Relaxed crystal structures

ScI3 (R-3), relaxed in r2SCAN+D4:
{"group": "R-3", "cell": {"a": 7.217, "c": 20.676}, "sites": [["Sc", "6c", 0, 0, 0.1664], ["I", "18f", 0.0007, 0.3487, 0.4192]]}

LuCl3 (R-3), relaxed in r2SCAN+D4:
{"group": "R-3", "cell": {"a": 6.669, "c": 18.052}, "sites": [["Lu", "6c", 0, 0, 0.1666], ["Cl", "18f", 0.0002, 0.3604, 0.4193]]}

LuF3 (R-3), relaxed in r2SCAN+D4:
{"group": "R-3", "cell": {"a": 5.96, "c": 13.572}, "sites": [["Lu", "6c", 0, 0, 0.1727], ["F", "18f", -0.0078, 0.3829, 0.42]]}

BiF3 (R-3), relaxed in r2SCAN+D4:
{"group": "R-3", "cell": {"a": 6.19, "c": 15.725}, "sites": [["Bi", "6c", 0, 0, 0.1351], ["F", "18f", 0.08, 0.4029, 0.4429]]}

YCl3 (R-3), relaxed in r2SCAN+D4:
{"group": "R-3", "cell": {"a": 6.865, "c": 18.066}, "sites": [["Y", "6c", 0, 0, 0.1668], ["Cl", "18f", 0, 0.3623, 0.4184]]}

GaF3 (R-3), relaxed in r2SCAN+D4:
{"group": "R-3", "cell": {"a": 5.082, "c": 13.604}, "sites": [["Ga", "6c", 0, 0, 0.1674], ["F", "18f", -0.0008, 0.3721, 0.4249]]}

SbF3 (R-3), relaxed in r2SCAN+D4:
{"group": "R-3", "cell": {"a": 6.268, "c": 11.947}, "sites": [["Sb", "6c", 0, 0, 0.205], ["F", "18f", -0.1003, 0.3069, 0.4373]]}
